Relaxed surfaces of NbAu7CuIn (Cm)

Miller indices refer to the conventional cell with roughly a = 9.2 Å, b = 4.1 Å, c = 9.2 Å, beta = 90.0°. A slab's termination, or an adsorbate's site, needn't be the most stable one. Unless it was free, the lattice is the bulk crystal's, which may come from another functional.

A (001) slab (28 Au, 4 Cu, 4 In and 4 Nb atoms), relaxed in r2SCAN with the first 20 atoms held:
40
Lattice="4.0486 0 0 0 9.1183 0 0 0 32.3748" pbc="T T F"
Au 0 3.764 12.088
Au 2.024 8.323 12.088
Au 0 0.993 12.983
Au 2.024 5.552 12.983
Cu 2.024 2.885 13.863
Cu 0 7.444 13.863
In 2.024 0.252 14.854
In 0 4.811 14.854
Au 0 2.145 15.63
Au 2.024 6.705 15.63
Au 2.024 3.931 16.745
Au 0 8.49 16.745
Au 2.024 1.145 17.726
Au 0 5.704 17.726
Au 0 2.977 18.645
Au 2.024 7.536 18.645
Nb 0 0.249 19.567
Nb 2.024 4.808 19.567
Au 2.024 2.09 20.503
Au 0 6.649 20.503
Au 2.024 3.8 7.617
Au 0 8.36 7.617
Au 2.024 0.947 8.357
Au 0 5.506 8.357
Au 0 2.743 9.281
Au 2.024 7.302 9.281
Nb 0 0.081 10.206
Nb 2.024 4.64 10.206
Au 2.024 1.943 11.153
Au 0 6.502 11.153
Au 0 3.94 21.427
Au 2.024 8.499 21.427
Au 0 1.107 22.404
Au 2.024 5.666 22.404
Cu 2.024 3.074 22.986
Cu 0 7.633 22.986
Au 0 2.81 24.619
Au 2.024 7.37 24.619
In 2.024 0.886 24.731
In 0 5.446 24.731

A (001) slab (28 Au, 4 Cu, 4 In and 4 Nb atoms), relaxed in r2SCAN with the first 20 atoms held:
40
Lattice="4.0486 0 0 0 9.1183 0 0 0 32.4993" pbc="T T F"
Nb 0 0.116 12.103
Nb 2.024 4.675 12.103
Au 2.024 1.957 13.039
Au 0 6.516 13.039
Au 0 3.764 13.979
Au 2.024 8.323 13.979
Au 0 0.993 14.874
Au 2.024 5.552 14.874
Cu 2.024 2.885 15.754
Cu 0 7.444 15.754
In 2.024 0.252 16.745
In 0 4.811 16.745
Au 0 2.145 17.52
Au 2.024 6.705 17.52
Au 2.024 3.931 18.636
Au 0 8.49 18.636
Au 2.024 1.145 19.617
Au 0 5.704 19.617
Au 0 2.977 20.536
Au 2.024 7.536 20.536
In 2.024 0.167 7.393
In 0 4.726 7.393
Au 0 1.995 8.199
Au 2.024 6.554 8.199
Au 2.024 3.791 9.285
Au 0 8.35 9.285
Au 2.024 1.024 10.284
Au 0 5.583 10.284
Au 0 2.868 11.199
Au 2.024 7.427 11.199
Nb 0 0.248 21.497
Nb 2.024 4.807 21.497
Au 2.024 2.056 22.328
Au 0 6.615 22.328
Au 0 3.989 23.387
Au 2.024 8.548 23.387
Au 0 1.233 24.317
Au 2.024 5.792 24.317
Cu 2.024 3.028 24.692
Cu 0 7.587 24.692

A (112) slab (56 Au, 8 Cu, 8 In and 8 Nb atoms), relaxed in r2SCAN with the first 30 atoms held:
80
Lattice="9.9767 0 0 -1.5811 11.8949 0 0 0 26.4206" pbc="T T F"
Nb 0.106 7.354 11.219
Nb 5.094 7.354 11.219
Au 2.599 5.945 11.52
Au 7.588 5.945 11.52
Au 0.103 4.539 11.822
Au 5.092 4.539 11.822
Au 2.649 3.069 12.106
Au 7.638 3.069 12.106
Au 0.196 1.497 12.302
Au 5.185 1.497 12.302
In 2.632 0.219 12.674
In 7.621 0.219 12.674
Cu 3.458 10.674 12.903
Cu 8.446 10.674 12.903
Au 0.908 9.314 13.21
Au 5.896 9.314 13.21
Au 3.44 7.915 13.542
Au 8.428 7.915 13.542
Au 0.967 6.486 13.839
Au 5.956 6.486 13.839
Nb 3.451 5.069 14.129
Nb 8.44 5.069 14.129
Au 0.956 3.66 14.43
Au 5.945 3.66 14.43
Au 3.449 2.253 14.733
Au 8.437 2.253 14.733
Au 1.007 0.784 15.016
Au 5.995 0.784 15.016
Au 1.961 11.106 15.213
Au 6.949 11.106 15.213
Au 3.267 0.181 7.525
Au -0.839 10.698 7.718
Au 8.188 0.32 7.785
Au 0.885 1.496 7.864
Au 4.193 10.878 7.972
Au 4.187 8.173 8.549
Nb 1.692 9.571 8.529
Nb 6.687 9.584 8.538
Au -0.793 8.14 8.572
Au 1.665 6.769 8.874
Au 6.628 6.778 8.875
In 4.173 2.507 9.234
Au 4.178 5.396 9.175
Au 9.193 5.415 9.181
Au 1.685 3.811 9.327
Au 6.593 3.853 9.409
In 9.017 2.614 9.523
Cu 6.582 1.119 9.875
Cu 1.81 1.196 10.24
Au 2.603 11.689 10.272
Au 7.618 11.612 10.369
Au 0.105 10.25 10.646
Au 5.066 10.224 10.698
Au 2.62 8.759 10.97
Au 7.616 8.756 10.97
In 4.368 9.855 15.645
Cu 1.765 8.32 15.685
Cu 6.766 8.36 15.717
In -0.613 9.872 15.67
Au -0.736 7.043 16.079
Au 4.193 7.004 16.124
Au 6.837 5.628 16.314
Au 1.879 5.507 16.658
Nb 1.889 2.678 16.902
Nb 6.868 2.744 17.01
Au 9.42 4.105 16.966
Au 4.365 4.156 16.975
Au 9.376 1.41 17.521
Au 4.377 1.464 17.558
Au 1.916 0.033 17.799
Au 6.891 0.073 17.767
Au 2.833 10.552 18.024
Au 0.467 8.925 18.072
Au 5.432 8.993 18.082
Au 7.814 10.546 18.07
Cu 0.046 6.27 18.39
Cu 5.351 6.35 18.367
In 2.876 7.687 18.624
Au 7.477 4.925 18.839
In 7.855 7.826 18.832

A (20-1) slab (28 Au, 4 Cu, 4 In and 4 Nb atoms, net moment 1 μB), relaxed in r2SCAN with the first 18 atoms held:
40
Lattice="4.0486 0 0 -2.0243 10.4658 0 0 0 30.5921" pbc="T T F"
Au 0 5.088 11.77
Au 0 8.002 12.202
Au 2.024 0.604 12.811
Au 2.024 3.486 12.967
Nb 2.024 6.357 13.425
Au 2.024 9.272 13.906
Cu 0 1.851 14.263
Au 0 4.695 14.652
Au 0 7.601 15.052
In 2.024 0.102 15.541
Au 2.024 3.044 15.845
Au 2.024 5.958 16.277
Au 2.024 9.026 16.886
Au 0 1.442 17.042
Nb 0 4.313 17.5
Au 0 7.228 17.982
Cu 0 10.273 18.339
Au 2.024 2.651 18.727
In 2.024 4.422 7.277
Au 2.024 7.409 7.796
Au 2.024 10.107 8.184
Au 0 2.905 8.737
Au 0 5.73 8.801
Nb 0 8.576 9.355
Au 2.024 1.033 9.541
Cu 2.024 3.962 10.243
Au 2.024 6.763 10.611
Au 2.024 9.72 11.055
In 0 2.103 11.414
Au 2.024 5.591 19.116
In 2.024 8.444 19.66
Au 0 0.92 19.851
Au 0 3.976 20.271
Au 0 9.947 21.338
Au 0 7.083 21.544
Nb 2.024 2.308 21.583
Au 2.024 5.226 22.067
Cu 2.024 8.577 22.268
Au 0 0.794 22.808
Au 0 3.523 23.029

A (100) slab (42 Au, 6 Cu, 6 In and 6 Nb atoms), relaxed in r2SCAN with the first 24 atoms held:
60
Lattice="4.0486 0 0 0 18.7121 0 0 0 28.3315" pbc="T T F"
Au 2.024 8.233 11.824
Au 2.024 17.589 11.824
Au 0 3.748 11.949
Au 0 13.105 11.949
Au 0 0.722 12.737
Cu 2.024 5.504 12.713
Au 0 10.078 12.737
Cu 2.024 14.86 12.713
Au 0 7.267 13.617
Au 0 16.623 13.617
Au 2.024 2.608 13.718
Au 2.024 11.964 13.718
In 0 4.486 14.625
Nb 2.024 9.13 14.555
In 0 13.842 14.625
Nb 2.024 18.486 14.555
Au 2.024 6.346 15.393
Au 2.024 15.702 15.393
Au 0 1.602 15.477
Au 0 10.958 15.477
Au 0 8.168 16.383
Au 0 17.524 16.383
Au 2.024 3.684 16.507
Au 2.024 13.04 16.507
Au 2.024 3.987 7.58
Au 2.024 13.343 7.58
Au 2.024 0.57 8.223
Au 2.024 9.926 8.223
Cu 0 5.484 8.329
Cu 0 14.84 8.329
Au 0 2.442 8.813
Au 0 11.798 8.813
Au 2.024 7.287 8.99
Au 2.024 16.643 8.99
Nb 0 9.17 9.938
Nb 0 18.526 9.938
In 2.024 4.509 10.163
In 2.024 13.865 10.163
Au 0 6.42 10.837
Au 0 15.776 10.837
Au 2.024 1.698 10.91
Au 2.024 11.054 10.91
Au 2.024 0.733 17.236
Au 2.024 10.089 17.236
Cu 0 5.369 17.313
Cu 0 14.725 17.313
Au 2.024 7.107 18.063
Au 2.024 16.463 18.063
Au 0 2.828 18.41
Au 0 12.184 18.41
Nb 0 9.225 19.046
Nb 0 18.581 19.046
In 2.024 4.467 19.665
In 2.024 13.823 19.665
Au 0 6.438 19.922
Au 0 15.795 19.922
Au 2.024 1.587 19.955
Au 2.024 10.943 19.955
Au 2.024 8.289 20.668
Au 2.024 17.645 20.668
